Relaxed structures from a DFT study of rutile TiO2 with 2 Y for Ti and 1 O vacancy in 8 formula units; lowest arrangement found, (101) film clamped to the lattice of MoO2

They can include metastable forms, forms that only their symmetry keeps from distorting, and reference structures, such as a clean host or a free molecule. Many lattices were held, and may come from another functional. Learned potentials proposed many of the starting structures, and made any amorphous part.

A crystal, started in the rutile structure (15 O, 6 Ti and 2 Y atoms), relaxed in PBEsol while clamped as a (101) film:
23
Lattice="4.927 5.131 0.3335 4.392 -4.565 0.3335 -4.2825 -0.3134 -6.5583" pbc="T T T"
O -1.297 -1.799 -6.271
Y 0.214 -0.151 -6.219
Y 0.524 4.668 -6.222
O 1.616 -3.314 -6.111
O 1.849 1.554 -6.106
Ti 2.317 -2.475 -4.728
O -0.602 1.024 -4.514
O 1.279 -0.913 -4.395
Ti 2.813 2.619 -4.375
O 1.383 3.891 -4.364
O 4.033 1.152 -4.183
Ti 0.494 0.284 -3.083
O 1.483 -3.194 -2.994
O 1.707 1.599 -2.993
O 3.55 3.437 -2.886
Ti 5.165 0.611 -2.746
O 1.141 -0.903 -1.682
O 3.618 -3.569 -1.469
O 3.853 1.162 -1.497
Ti 2.634 2.648 -1.481
O 5.619 -0.647 -1.358
Ti 2.106 -2.468 -1.165
O 3.271 3.365 0.158

A crystal, started in the rutile structure (15 O, 6 Ti and 2 Y atoms), relaxed in r2SCAN+rVV10 while clamped as a (101) film:
23
Lattice="4.9063 5.1246 0.3405 4.3884 -4.5761 0.3404 -4.2415 -0.3042 -6.5931" pbc="T T T"
O -1.26 -1.795 -6.288
Y 0.547 4.682 -6.251
Y 0.255 -0.146 -6.247
O 1.646 -3.313 -6.127
O 1.88 1.553 -6.144
Ti 2.344 -2.477 -4.739
O -0.579 1.029 -4.536
O 1.312 -0.912 -4.407
Ti 2.823 2.62 -4.388
O 1.386 3.881 -4.383
O 4.031 1.142 -4.197
Ti 0.503 0.277 -3.096
O 1.489 -3.209 -3.007
O 1.711 1.593 -3.007
O 3.559 3.444 -2.891
Ti 5.152 0.589 -2.754
O 1.156 -0.902 -1.687
O 3.627 -3.567 -1.474
O 3.843 1.153 -1.501
Ti 2.632 2.645 -1.489
O 5.604 -0.672 -1.363
Ti 2.117 -2.468 -1.174
O 3.258 3.361 0.154

A crystal, started in the rutile structure (15 O, 6 Ti and 2 Y atoms), relaxed in LDA while clamped as a (101) film:
23
Lattice="4.8583 5.0781 0.325 4.3654 -4.5545 0.325 -4.203 -0.2917 -6.5004" pbc="T T T"
O -1.234 -1.781 -6.221
Y 0.266 -0.153 -6.171
O 1.868 1.534 -6.04
Y 4.893 0.1 -5.849
Ti 2.334 -2.47 -4.696
O -0.585 1 -4.484
O 1.301 -0.917 -4.352
Ti 2.794 2.591 -4.346
O 1.388 3.871 -4.333
O 4.009 1.133 -4.15
Ti 0.49 0.263 -3.059
O 1.505 -3.165 -2.972
O 1.699 1.583 -2.974
O 3.531 3.409 -2.86
Ti 5.131 0.587 -2.731
O 1.13 -0.906 -1.662
O 3.599 -3.556 -1.47
O 3.828 1.144 -1.489
Ti 2.604 2.611 -1.474
O 5.58 -0.666 -1.362
Ti 2.1 -2.457 -1.157
O 3.228 3.328 0.165
O 5.839 -2.997 0.412
